Relaxed surfaces of ZnV3O8 (Ima2)

Miller indices refer to the conventional cell with roughly a = 8.4 Å, b = 14.3 Å, c = 9.9 Å. A slab's termination, or an adsorbate's site, needn't be the most stable one. Unless it was free, the lattice is the bulk crystal's, which may come from another functional.

A (010) slab with OH added as an adsorbate (HO65V24Zn8, net moment 9 μB), relaxed in r2SCAN+U with the first 24 atoms held:
98
Lattice="8.3969 0 0 0 9.8773 0 0 0 31.225" pbc="T T F"
O 2.13 8.626 6.041
O 6.26 1.25 6.205
V 2.127 8.4 7.607
V 6.265 1.408 7.761
O 3.569 7.635 8.13
O 0.674 7.654 8.13
O 4.808 2.246 8.294
O 7.71 2.275 8.282
O 2.141 0.239 8.49
O 6.281 9.632 8.518
O 0.152 4.809 8.78
O 4.031 4.803 8.794
V 0.262 3.308 9.406
V 3.904 3.309 9.428
Zn 8.2 6.662 9.424
Zn 4.404 6.648 9.453
V 2.099 0.546 10.135
V 6.287 9.291 10.218
O 6.292 5.898 10.286
O 0.728 1.514 10.44
O 3.438 1.534 10.51
O 2.089 3.963 10.472
O 4.875 8.388 10.63
O 7.698 8.383 10.611
O 4.941 3.609 10.983
O 7.667 3.613 10.988
O 6.289 0.843 11.075
O 2.091 8.921 11.089
O 0.755 6.318 11.181
O 3.422 6.305 11.204
V 6.3 4.585 11.341
V 2.082 5.336 11.532
Zn 4.687 1.703 12.218
Zn 7.921 1.688 12.184
V 0.522 8.288 12.192
V 3.654 8.305 12.203
O 0.097 9.731 12.796
O 4.07 9.75 12.811
O 6.301 4.884 13.091
O 6.326 2.264 13.22
O 0.886 2.692 13.18
O 4.937 7.194 13.226
O 7.63 7.192 13.224
O 2.088 7.681 13.241
O 3.509 2.858 13.303
O 2.042 5.126 13.322
V 6.283 6.608 13.985
V 2.123 3.266 14.092
V 6.323 3.275 14.657
V 2.084 6.613 14.752
O 6.237 5.136 15.419
O 2.125 2.274 15.543
O 7.71 2.878 15.451
O 0.742 7.206 15.512
O 3.43 7.2 15.514
O 6.286 7.69 15.487
O 5.083 2.711 15.572
O 2.097 4.893 15.662
O 4.29 9.746 15.949
O 8.27 9.766 15.94
V 4.728 8.303 16.546
V 7.843 8.319 16.537
Zn 0.473 1.716 16.551
Zn 3.733 1.699 16.578
V 6.28 5.344 17.203
V 2.1 4.592 17.404
O 7.624 6.314 17.523
O 4.953 6.332 17.552
O 6.287 8.908 17.638
O 2.088 0.853 17.685
O 0.749 3.614 17.772
O 3.468 3.629 17.76
O 0.676 8.394 18.125
O 3.5 8.393 18.14
O 4.912 1.54 18.338
O 7.645 1.556 18.277
O 6.289 3.977 18.255
O 2.093 5.906 18.471
V 2.087 9.302 18.536
V 6.291 0.533 18.629
Zn 0.21 6.647 19.246
V 4.455 3.302 19.339
V 8.103 3.301 19.324
Zn 3.983 6.657 19.273
O 8.221 4.816 19.937
O 4.375 4.82 19.957
O 6.322 0.144 20.203
O 2.083 9.646 20.24
O 0.612 2.275 20.496
O 3.493 2.313 20.495
O 4.855 7.685 20.593
O 7.721 7.659 20.568
V 2.063 1.42 21.005
V 6.301 8.055 21.379
O 6.289 9.428 22.509
O 2.068 1.248 22.563
O 6.331 6.959 22.787
H 5.479 6.818 23.221

A (010) slab with OH added as an adsorbate (HO65V24Zn8, net moment 7 μB), relaxed in r2SCAN+U with the first 24 atoms held:
98
Lattice="8.3969 0 0 0 9.8773 0 0 0 31.225" pbc="T T F"
O 2.13 8.626 6.041
O 6.26 1.25 6.205
V 2.127 8.4 7.607
V 6.265 1.408 7.761
O 3.569 7.635 8.13
O 0.674 7.654 8.13
O 4.808 2.246 8.294
O 7.71 2.275 8.282
O 2.141 0.239 8.49
O 6.281 9.632 8.518
O 0.152 4.809 8.78
O 4.031 4.803 8.794
V 0.262 3.308 9.406
V 3.904 3.309 9.428
Zn 8.2 6.662 9.424
Zn 4.404 6.648 9.453
V 2.099 0.546 10.135
V 6.287 9.291 10.218
O 6.292 5.898 10.286
O 0.728 1.514 10.44
O 3.438 1.534 10.51
O 2.089 3.963 10.472
O 4.875 8.388 10.63
O 7.698 8.383 10.611
O 4.951 3.603 10.982
O 7.682 3.615 10.998
O 6.29 0.843 11.073
O 2.086 8.922 11.09
O 0.742 6.32 11.187
O 3.412 6.308 11.202
V 6.308 4.585 11.34
V 2.072 5.337 11.529
Zn 4.711 1.706 12.214
Zn 7.956 1.695 12.184
V 0.513 8.286 12.194
V 3.647 8.31 12.204
O 0.098 9.73 12.796
O 4.067 9.758 12.806
O 1.033 2.604 13.121
O 6.313 4.89 13.083
O 6.368 2.254 13.22
O 4.892 7.178 13.243
O 7.582 7.224 13.222
O 2.086 7.679 13.246
O 2.021 5.105 13.311
O 3.64 2.907 13.378
V 6.253 6.606 13.986
V 2.191 3.248 14.089
V 6.364 3.249 14.664
V 2.103 6.608 14.75
O 7.837 2.972 15.352
O 6.16 5.105 15.411
O 2.172 2.257 15.545
O 0.716 7.108 15.484
O 6.249 7.641 15.515
O 2.256 4.864 15.626
O 3.393 7.24 15.57
O 5.251 2.58 15.671
O 8.275 9.696 15.869
O 4.34 9.734 16.009
Zn 0.479 1.646 16.452
V 7.827 8.276 16.519
Zn 3.767 1.657 16.608
V 4.724 8.29 16.639
V 6.277 5.339 17.176
V 2.253 4.512 17.345
O 7.617 6.298 17.496
O 4.962 6.272 17.632
O 2.06 0.775 17.657
O 6.324 8.839 17.68
O 0.847 3.533 17.757
O 3.539 3.483 17.765
O 7.595 1.58 18.033
O 0.659 8.302 18.105
O 6.473 3.969 18.247
O 3.495 8.411 18.197
O 2.33 5.793 18.37
O 4.837 1.479 18.536
V 2.049 9.251 18.55
V 6.348 0.54 18.631
V 8.059 3.466 19.089
Zn 8.229 6.869 19.335
Zn 3.988 6.405 19.425
V 4.15 2.987 19.521
O 0.031 4.892 19.766
O 4.495 4.504 20.003
O 6.643 0.323 20.163
O 1.793 9.665 20.234
O 0.084 2.371 20.368
O 2.882 2.337 20.606
O 4.58 7.495 20.738
O 7.483 7.551 20.811
V 1.471 1.383 20.999
V 6.01 7.342 21.749
O 1.359 1.215 22.546
O 6.034 5.691 22.457
O 5.958 8.425 22.903
H 6.023 5.624 23.416

A (010) slab with OH added as an adsorbate (HO65V24Zn8, net moment 7 μB), relaxed in r2SCAN+U with the first 24 atoms held:
98
Lattice="8.3969 0 0 0 9.8773 0 0 0 31.225" pbc="T T F"
O 2.13 8.626 6.041
O 6.26 1.25 6.205
V 2.127 8.4 7.607
V 6.265 1.408 7.761
O 3.569 7.635 8.13
O 0.674 7.654 8.13
O 4.808 2.246 8.294
O 7.71 2.275 8.282
O 2.141 0.239 8.49
O 6.281 9.632 8.518
O 0.152 4.809 8.78
O 4.031 4.803 8.794
V 0.262 3.308 9.406
V 3.904 3.309 9.428
Zn 8.2 6.662 9.424
Zn 4.404 6.648 9.453
V 2.099 0.546 10.135
V 6.287 9.291 10.218
O 6.292 5.898 10.286
O 0.728 1.514 10.44
O 3.438 1.534 10.51
O 2.089 3.963 10.472
O 4.875 8.388 10.63
O 7.698 8.383 10.611
O 4.912 3.626 11.001
O 7.638 3.603 10.975
O 6.289 0.844 11.072
O 2.097 8.923 11.092
O 0.763 6.321 11.187
O 3.434 6.319 11.198
V 6.284 4.588 11.347
V 2.096 5.342 11.523
Zn 4.639 1.688 12.206
Zn 7.877 1.708 12.193
V 0.528 8.306 12.195
V 3.664 8.289 12.206
O 4.079 9.729 12.818
O 0.107 9.759 12.784
O 6.285 4.886 13.099
O 6.232 2.262 13.215
O 3.223 2.662 13.165
O 4.986 7.208 13.229
O 7.672 7.189 13.241
O 0.6 2.872 13.334
O 2.115 5.12 13.3
O 2.086 7.688 13.251
V 6.321 6.604 13.994
V 2.012 3.258 14.094
V 6.237 3.256 14.662
V 2.092 6.61 14.747
O 4.793 2.936 15.391
O 6.411 5.101 15.443
O 2.017 2.259 15.547
O 3.469 7.138 15.486
O 6.319 7.643 15.516
O 7.395 2.609 15.629
O 2.049 4.856 15.608
O 0.782 7.19 15.572
O 4.337 9.704 15.86
O 8.263 9.705 16.009
Zn 3.702 1.627 16.447
V 4.75 8.286 16.534
Zn 0.421 1.662 16.613
V 7.842 8.269 16.627
V 6.31 5.285 17.22
V 2.031 4.533 17.333
O 4.963 6.223 17.512
O 2.082 0.772 17.641
O 7.608 6.272 17.629
O 0.647 3.624 17.727
O 6.265 8.831 17.689
O 3.377 3.481 17.764
O 5.001 1.556 18.04
O 3.459 8.34 18.038
O 2.15 5.837 18.326
O 0.631 8.354 18.251
O 7.746 1.541 18.428
O 6.226 3.911 18.352
V 2.082 9.251 18.536
V 6.293 0.549 18.622
V 4.538 3.315 19.115
Zn 3.866 6.638 19.228
V 8.243 3.223 19.407
Zn 8.195 6.703 19.492
O 4.209 4.726 19.827
O 8.233 4.768 19.955
O 6.067 0.426 20.178
O 2.242 9.671 20.224
O 3.944 2.244 20.344
O 1.086 2.399 20.432
O 4.57 7.562 20.62
O 7.462 7.729 20.777
V 2.444 1.429 20.945
V 5.974 7.371 21.649
O 6.045 5.639 22.151
O 2.462 1.318 22.502
O 5.846 8.313 22.916
H 5.993 5.455 23.094

A (010) slab with O added as an adsorbate (O65V24Zn8, net moment 8 μB), relaxed in r2SCAN+U with the first 24 atoms held:
97
Lattice="8.3969 0 0 0 9.8773 0 0 0 31.225" pbc="T T F"
O 2.13 8.626 6.041
O 6.26 1.25 6.205
V 2.127 8.4 7.607
V 6.265 1.408 7.761
O 3.569 7.635 8.13
O 0.674 7.654 8.13
O 4.808 2.246 8.294
O 7.71 2.275 8.282
O 2.141 0.239 8.49
O 6.281 9.632 8.518
O 0.152 4.809 8.78
O 4.031 4.803 8.794
V 0.262 3.308 9.406
V 3.904 3.309 9.428
Zn 8.2 6.662 9.424
Zn 4.404 6.648 9.453
V 2.099 0.546 10.135
V 6.287 9.291 10.218
O 6.292 5.898 10.286
O 0.728 1.514 10.44
O 3.438 1.534 10.51
O 2.089 3.963 10.472
O 4.875 8.388 10.63
O 7.698 8.383 10.611
O 4.946 3.608 10.981
O 7.671 3.616 10.991
O 6.289 0.843 11.077
O 2.09 8.922 11.09
O 0.756 6.321 11.177
O 3.424 6.303 11.204
V 6.302 4.586 11.344
V 2.081 5.338 11.529
Zn 4.688 1.703 12.22
Zn 7.92 1.686 12.188
V 0.521 8.288 12.192
V 3.654 8.305 12.203
O 0.093 9.728 12.799
O 4.07 9.751 12.811
O 6.304 4.881 13.097
O 6.327 2.264 13.225
O 0.915 2.673 13.156
O 4.941 7.193 13.223
O 7.635 7.185 13.226
O 2.087 7.679 13.239
O 3.537 2.879 13.309
O 2.031 5.127 13.318
V 6.284 6.611 13.99
V 2.134 3.272 14.078
V 6.33 3.285 14.655
V 2.086 6.617 14.754
O 7.738 2.903 15.42
O 6.234 5.151 15.429
O 2.139 2.29 15.531
O 0.748 7.21 15.522
O 3.436 7.214 15.498
O 6.288 7.703 15.485
O 5.117 2.706 15.599
O 2.123 4.903 15.653
O 4.297 9.77 15.928
O 8.284 9.769 15.942
Zn 0.485 1.734 16.53
V 4.714 8.324 16.528
V 7.847 8.325 16.538
Zn 3.735 1.715 16.584
V 6.271 5.371 17.215
V 2.115 4.595 17.395
O 7.608 6.353 17.543
O 4.943 6.351 17.565
O 6.28 8.94 17.623
O 2.081 0.88 17.668
O 0.75 3.629 17.749
O 3.477 3.624 17.767
O 3.471 8.424 18.086
O 7.636 1.564 18.248
O 0.649 8.42 18.158
O 6.296 3.995 18.261
O 4.926 1.523 18.372
O 2.108 5.918 18.447
V 2.08 9.331 18.528
V 6.311 0.541 18.622
V 8.104 3.344 19.309
Zn 0.231 6.68 19.254
Zn 3.942 6.673 19.297
V 4.463 3.328 19.36
O 8.251 4.855 19.909
O 4.389 4.845 19.956
O 6.405 0.102 20.214
O 2.088 9.687 20.223
O 0.595 2.296 20.464
O 3.496 2.341 20.505
O 4.619 7.795 20.606
O 7.88 7.708 20.706
V 2.053 1.455 21.001
V 6.091 8.333 21.288
O 7.108 6.834 21.571
O 2.032 1.279 22.554
O 5.828 8.981 22.702

A (010) slab with O added as an adsorbate (O65V24Zn8, net moment 10 μB), relaxed in r2SCAN+U with the first 24 atoms held:
97
Lattice="8.3969 0 0 0 9.8773 0 0 0 31.225" pbc="T T F"
O 2.13 8.626 6.041
O 6.26 1.25 6.205
V 2.127 8.4 7.607
V 6.265 1.408 7.761
O 3.569 7.635 8.13
O 0.674 7.654 8.13
O 4.808 2.246 8.294
O 7.71 2.275 8.282
O 2.141 0.239 8.49
O 6.281 9.632 8.518
O 0.152 4.809 8.78
O 4.031 4.803 8.794
V 0.262 3.308 9.406
V 3.904 3.309 9.428
Zn 8.2 6.662 9.424
Zn 4.404 6.648 9.453
V 2.099 0.546 10.135
V 6.287 9.291 10.218
O 6.292 5.898 10.286
O 0.728 1.514 10.44
O 3.438 1.534 10.51
O 2.089 3.963 10.472
O 4.875 8.388 10.63
O 7.698 8.383 10.611
O 4.942 3.61 10.982
O 7.666 3.614 10.987
O 6.289 0.842 11.076
O 2.091 8.922 11.09
O 0.756 6.319 11.18
O 3.423 6.307 11.203
V 6.3 4.586 11.343
V 2.082 5.338 11.529
Zn 4.688 1.701 12.217
Zn 7.918 1.689 12.187
V 0.522 8.29 12.192
V 3.654 8.304 12.203
O 0.097 9.732 12.796
O 4.07 9.749 12.811
O 6.3 4.883 13.095
O 6.322 2.267 13.223
O 0.88 2.703 13.176
O 4.939 7.193 13.226
O 7.631 7.191 13.224
O 2.088 7.681 13.241
O 3.506 2.859 13.292
O 2.045 5.13 13.318
V 6.284 6.606 13.987
V 2.124 3.27 14.085
V 6.321 3.275 14.662
V 2.085 6.61 14.751
O 6.247 5.137 15.429
O 2.126 2.276 15.53
O 7.703 2.864 15.455
O 0.741 7.199 15.511
O 3.433 7.199 15.508
O 6.287 7.688 15.489
O 5.077 2.715 15.575
O 2.106 4.89 15.654
O 4.296 9.75 15.936
O 8.272 9.763 15.932
Zn 0.482 1.713 16.542
V 4.72 8.306 16.535
V 7.85 8.315 16.531
Zn 3.728 1.7 16.575
V 6.28 5.353 17.215
V 2.103 4.587 17.399
O 7.619 6.327 17.546
O 4.952 6.335 17.569
O 6.286 8.923 17.629
O 2.088 0.865 17.668
O 0.748 3.607 17.756
O 3.47 3.622 17.763
O 0.674 8.403 18.115
O 3.489 8.405 18.108
O 4.925 1.523 18.344
O 7.642 1.538 18.278
O 6.297 3.977 18.262
O 2.098 5.905 18.455
V 2.085 9.312 18.521
V 6.297 0.527 18.626
V 4.462 3.312 19.347
V 8.109 3.315 19.318
Zn 0.199 6.668 19.291
Zn 3.933 6.655 19.289
O 8.253 4.827 19.918
O 4.381 4.826 19.956
O 6.33 0.101 20.22
O 2.083 9.659 20.221
O 0.603 2.275 20.48
O 3.497 2.314 20.487
O 4.648 7.746 20.627
O 7.834 7.8 20.583
V 2.061 1.426 20.997
V 6.157 8.245 21.266
O 6.684 6.497 21.744
O 2.058 1.248 22.551
O 6.062 8.842 22.732

A (010) slab with O2H added as an adsorbate (HO66V24Zn8, net moment 9 μB), relaxed in r2SCAN+U with the first 24 atoms held:
99
Lattice="8.3969 0 0 0 9.8773 0 0 0 31.225" pbc="T T F"
O 2.13 8.626 6.041
O 6.26 1.25 6.205
V 2.127 8.4 7.607
V 6.265 1.408 7.761
O 3.569 7.635 8.13
O 0.674 7.654 8.13
O 4.808 2.246 8.294
O 7.71 2.275 8.282
O 2.141 0.239 8.49
O 6.281 9.632 8.518
O 0.152 4.809 8.78
O 4.031 4.803 8.794
V 0.262 3.308 9.406
V 3.904 3.309 9.428
Zn 8.2 6.662 9.424
Zn 4.404 6.648 9.453
V 2.099 0.546 10.135
V 6.287 9.291 10.218
O 6.292 5.898 10.286
O 0.728 1.514 10.44
O 3.438 1.534 10.51
O 2.089 3.963 10.472
O 4.875 8.388 10.63
O 7.698 8.383 10.611
O 4.941 3.611 10.983
O 7.665 3.613 10.986
O 6.289 0.843 11.076
O 2.091 8.921 11.089
O 0.755 6.317 11.182
O 3.422 6.306 11.202
V 6.3 4.586 11.343
V 2.082 5.337 11.531
Zn 4.687 1.701 12.217
Zn 7.917 1.689 12.186
V 0.521 8.29 12.193
V 3.653 8.304 12.204
O 0.099 9.734 12.795
O 4.07 9.749 12.811
O 6.301 4.883 13.094
O 6.321 2.267 13.223
O 0.874 2.707 13.177
O 4.934 7.191 13.229
O 7.627 7.195 13.224
O 2.088 7.682 13.24
O 3.5 2.853 13.291
O 2.049 5.13 13.322
V 6.282 6.608 13.988
V 2.12 3.272 14.084
V 6.319 3.278 14.661
V 2.084 6.614 14.754
O 6.243 5.14 15.425
O 2.122 2.281 15.532
O 7.7 2.87 15.458
O 0.736 7.207 15.506
O 3.427 7.207 15.514
O 6.285 7.687 15.492
O 5.072 2.72 15.571
O 2.098 4.902 15.664
O 4.298 9.75 15.941
O 8.264 9.77 15.923
Zn 0.481 1.716 16.542
V 4.721 8.306 16.543
V 7.851 8.322 16.527
Zn 3.726 1.7 16.57
V 6.281 5.356 17.211
V 2.101 4.604 17.409
O 7.625 6.321 17.544
O 4.952 6.334 17.566
O 6.291 8.924 17.633
O 2.094 0.867 17.669
O 0.743 3.625 17.769
O 3.466 3.629 17.759
O 0.684 8.411 18.094
O 3.499 8.406 18.124
O 4.928 1.524 18.34
O 7.644 1.543 18.272
O 6.288 3.972 18.252
O 2.094 5.912 18.476
V 2.089 9.312 18.522
V 6.3 0.528 18.626
V 4.464 3.312 19.331
V 8.099 3.314 19.313
Zn 0.214 6.666 19.284
Zn 3.998 6.679 19.318
O 4.381 4.817 19.962
O 8.193 4.816 19.954
O 6.342 0.123 20.224
O 2.077 9.66 20.225
O 0.605 2.283 20.479
O 3.494 2.312 20.48
O 4.808 7.719 20.62
O 7.872 7.723 20.616
V 2.061 1.426 20.99
V 6.339 8.249 21.225
O 6.291 6.234 22.138
O 2.06 1.268 22.551
O 6.345 8.842 22.704
O 7.253 6.082 23.034
H 7.123 5.171 23.363

A (010) slab with O2H added as an adsorbate (HO66V24Zn8, net moment 9 μB), relaxed in r2SCAN+U with the first 24 atoms held:
99
Lattice="8.3969 0 0 0 9.8773 0 0 0 31.225" pbc="T T F"
O 2.13 8.626 6.041
O 6.26 1.25 6.205
V 2.127 8.4 7.607
V 6.265 1.408 7.761
O 3.569 7.635 8.13
O 0.674 7.654 8.13
O 4.808 2.246 8.294
O 7.71 2.275 8.282
O 2.141 0.239 8.49
O 6.281 9.632 8.518
O 0.152 4.809 8.78
O 4.031 4.803 8.794
V 0.262 3.308 9.406
V 3.904 3.309 9.428
Zn 8.2 6.662 9.424
Zn 4.404 6.648 9.453
V 2.099 0.546 10.135
V 6.287 9.291 10.218
O 6.292 5.898 10.286
O 0.728 1.514 10.44
O 3.438 1.534 10.51
O 2.089 3.963 10.472
O 4.875 8.388 10.63
O 7.698 8.383 10.611
O 4.942 3.608 10.984
O 7.667 3.612 10.988
O 6.289 0.842 11.077
O 2.091 8.921 11.089
O 0.755 6.318 11.181
O 3.423 6.305 11.203
V 6.3 4.585 11.342
V 2.082 5.337 11.53
Zn 4.688 1.702 12.219
Zn 7.921 1.688 12.186
V 0.521 8.287 12.193
V 3.654 8.303 12.203
O 0.098 9.73 12.797
O 4.07 9.749 12.811
O 6.302 4.882 13.092
O 6.326 2.261 13.224
O 0.891 2.692 13.173
O 4.936 7.191 13.228
O 7.627 7.192 13.224
O 2.088 7.678 13.241
O 3.516 2.861 13.305
O 2.044 5.126 13.319
V 6.282 6.604 13.987
V 2.126 3.268 14.088
V 6.324 3.27 14.664
V 2.084 6.607 14.751
O 6.235 5.131 15.425
O 2.127 2.275 15.535
O 7.714 2.874 15.451
O 0.739 7.199 15.507
O 3.429 7.195 15.513
O 6.285 7.683 15.491
O 5.092 2.696 15.583
O 2.099 4.887 15.655
O 4.294 9.74 15.946
O 8.266 9.761 15.928
Zn 0.482 1.707 16.54
V 4.722 8.296 16.544
V 7.849 8.313 16.531
Zn 3.728 1.692 16.573
V 6.28 5.343 17.211
V 2.102 4.583 17.4
O 7.624 6.312 17.532
O 4.955 6.328 17.562
O 6.289 8.917 17.639
O 2.091 0.855 17.672
O 0.746 3.61 17.768
O 3.471 3.617 17.757
O 0.68 8.396 18.103
O 3.496 8.391 18.126
O 4.924 1.517 18.343
O 7.641 1.535 18.264
O 6.29 3.97 18.266
O 2.095 5.898 18.459
V 2.087 9.301 18.523
V 6.299 0.528 18.627
V 4.458 3.307 19.343
V 8.1 3.308 19.322
Zn 0.226 6.642 19.265
Zn 3.985 6.659 19.301
O 8.225 4.813 19.944
O 4.363 4.818 19.959
O 6.343 0.139 20.234
O 2.078 9.643 20.225
O 0.6 2.261 20.477
O 3.491 2.302 20.479
O 4.824 7.714 20.586
O 7.799 7.685 20.57
V 2.057 1.414 20.992
V 6.321 8.264 21.203
O 6.316 6.39 22.344
O 2.058 1.241 22.549
O 6.34 8.865 22.73
O 6.359 6.644 23.625
H 6.364 7.7 23.602

A (010) slab with O2H added as an adsorbate (HO66V24Zn8, net moment 9 μB), relaxed in r2SCAN+U with the first 24 atoms held:
99
Lattice="8.3969 0 0 0 9.8773 0 0 0 31.225" pbc="T T F"
O 2.13 8.626 6.041
O 6.26 1.25 6.205
V 2.127 8.4 7.607
V 6.265 1.408 7.761
O 3.569 7.635 8.13
O 0.674 7.654 8.13
O 4.808 2.246 8.294
O 7.71 2.275 8.282
O 2.141 0.239 8.49
O 6.281 9.632 8.518
O 0.152 4.809 8.78
O 4.031 4.803 8.794
V 0.262 3.308 9.406
V 3.904 3.309 9.428
Zn 8.2 6.662 9.424
Zn 4.404 6.648 9.453
V 2.099 0.546 10.135
V 6.287 9.291 10.218
O 6.292 5.898 10.286
O 0.728 1.514 10.44
O 3.438 1.534 10.51
O 2.089 3.963 10.472
O 4.875 8.388 10.63
O 7.698 8.383 10.611
O 4.941 3.61 10.983
O 7.666 3.613 10.987
O 6.289 0.842 11.076
O 2.091 8.922 11.09
O 0.755 6.318 11.181
O 3.423 6.306 11.202
V 6.3 4.586 11.342
V 2.083 5.337 11.53
Zn 4.687 1.702 12.217
Zn 7.919 1.69 12.186
V 0.522 8.289 12.192
V 3.654 8.304 12.204
O 0.098 9.732 12.795
O 4.07 9.749 12.811
O 6.3 4.884 13.093
O 6.323 2.265 13.223
O 0.88 2.702 13.178
O 4.937 7.192 13.228
O 7.629 7.193 13.224
O 2.088 7.68 13.241
O 3.506 2.856 13.297
O 2.047 5.128 13.32
V 6.283 6.606 13.987
V 2.123 3.27 14.088
V 6.321 3.274 14.662
V 2.085 6.61 14.752
O 6.245 5.135 15.425
O 2.124 2.276 15.535
O 7.704 2.866 15.456
O 0.739 7.2 15.507
O 3.43 7.2 15.512
O 6.286 7.688 15.491
O 5.079 2.712 15.576
O 2.102 4.891 15.657
O 4.295 9.746 15.945
O 8.27 9.763 15.93
Zn 0.481 1.711 16.544
V 4.723 8.301 16.542
V 7.85 8.316 16.531
Zn 3.727 1.698 16.574
V 6.282 5.346 17.212
V 2.102 4.589 17.402
O 7.623 6.317 17.536
O 4.954 6.328 17.559
O 6.29 8.923 17.637
O 2.091 0.858 17.674
O 0.744 3.616 17.767
O 3.468 3.619 17.762
O 0.68 8.399 18.106
O 3.497 8.395 18.125
O 4.925 1.522 18.338
O 7.642 1.54 18.267
O 6.291 3.973 18.265
O 2.096 5.905 18.462
V 2.088 9.304 18.525
V 6.299 0.533 18.626
V 4.46 3.31 19.345
V 8.102 3.314 19.323
Zn 0.224 6.651 19.268
Zn 3.98 6.662 19.297
O 8.225 4.819 19.944
O 4.361 4.821 19.958
O 6.339 0.143 20.232
O 2.08 9.645 20.226
O 0.609 2.268 20.474
O 3.499 2.301 20.482
O 4.829 7.712 20.583
O 7.801 7.691 20.58
V 2.062 1.417 20.993
V 6.32 8.265 21.206
O 6.309 6.427 22.385
O 2.06 1.245 22.549
O 6.329 8.89 22.729
H 6.327 7.794 23.588
O 6.319 6.716 23.656

A (010) slab with OH added as an adsorbate (HO65V24Zn8, net moment 7 μB), relaxed in r2SCAN+U with the first 24 atoms held:
98
Lattice="8.3969 0 0 0 9.8773 0 0 0 31.225" pbc="T T F"
O 2.13 8.626 6.041
O 6.26 1.25 6.205
V 2.127 8.4 7.607
V 6.265 1.408 7.761
O 3.569 7.635 8.13
O 0.674 7.654 8.13
O 4.808 2.246 8.294
O 7.71 2.275 8.282
O 2.141 0.239 8.49
O 6.281 9.632 8.518
O 0.152 4.809 8.78
O 4.031 4.803 8.794
V 0.262 3.308 9.406
V 3.904 3.309 9.428
Zn 8.2 6.662 9.424
Zn 4.404 6.648 9.453
V 2.099 0.546 10.135
V 6.287 9.291 10.218
O 6.292 5.898 10.286
O 0.728 1.514 10.44
O 3.438 1.534 10.51
O 2.089 3.963 10.472
O 4.875 8.388 10.63
O 7.698 8.383 10.611
O 4.917 3.628 10.995
O 7.634 3.608 10.969
O 6.288 0.846 11.07
O 2.097 8.924 11.096
O 0.767 6.319 11.187
O 3.433 6.315 11.201
V 6.284 4.591 11.351
V 2.096 5.34 11.526
Zn 4.647 1.69 12.201
Zn 7.876 1.699 12.182
V 0.528 8.303 12.201
V 3.667 8.294 12.21
O 4.078 9.738 12.818
O 0.102 9.754 12.788
O 3.276 2.726 13.148
O 6.285 4.88 13.11
O 6.243 2.257 13.214
O 4.986 7.213 13.234
O 7.674 7.181 13.249
O 0.638 2.869 13.251
O 2.11 5.141 13.316
O 2.092 7.694 13.262
V 6.318 6.604 14.006
V 2.021 3.275 14.05
V 6.242 3.247 14.661
V 2.096 6.603 14.751
O 4.831 2.868 15.425
O 2.018 2.27 15.473
O 6.366 5.09 15.462
O 3.478 7.11 15.5
O 6.326 7.628 15.526
O 7.454 2.64 15.59
O 2.013 4.861 15.645
O 0.792 7.194 15.575
O 4.326 9.675 15.839
O 8.268 9.689 15.958
Zn 3.661 1.608 16.422
V 4.727 8.267 16.531
Zn 0.449 1.646 16.561
V 7.891 8.264 16.62
V 6.312 5.276 17.238
V 1.987 4.545 17.371
O 2.085 0.807 17.505
O 4.976 6.227 17.544
O 7.621 6.253 17.608
O 6.281 8.859 17.652
O 3.351 3.512 17.768
O 0.637 3.583 17.752
O 4.985 1.494 18.04
O 3.517 8.364 18.097
O 7.66 1.471 18.331
O 0.653 8.389 18.257
O 6.235 3.892 18.379
O 2.056 5.855 18.396
V 2.118 9.36 18.542
V 6.266 0.511 18.564
V 4.5 3.341 19.139
Zn 3.908 6.691 19.246
V 8.137 3.229 19.414
Zn 0.111 6.676 19.394
O 4.195 4.764 19.854
O 8.268 4.76 19.987
O 2.281 0.085 20.072
O 6.101 0.193 20.202
O 3.951 2.228 20.272
O 0.643 2.167 20.484
O 4.718 7.544 20.668
O 7.585 7.614 20.69
V 6.13 8.393 21.15
V 2.273 1.894 21.219
O 2.405 3.56 21.844
O 2.259 1.061 22.536
O 6.109 8.685 22.707
H 2.472 3.682 22.798
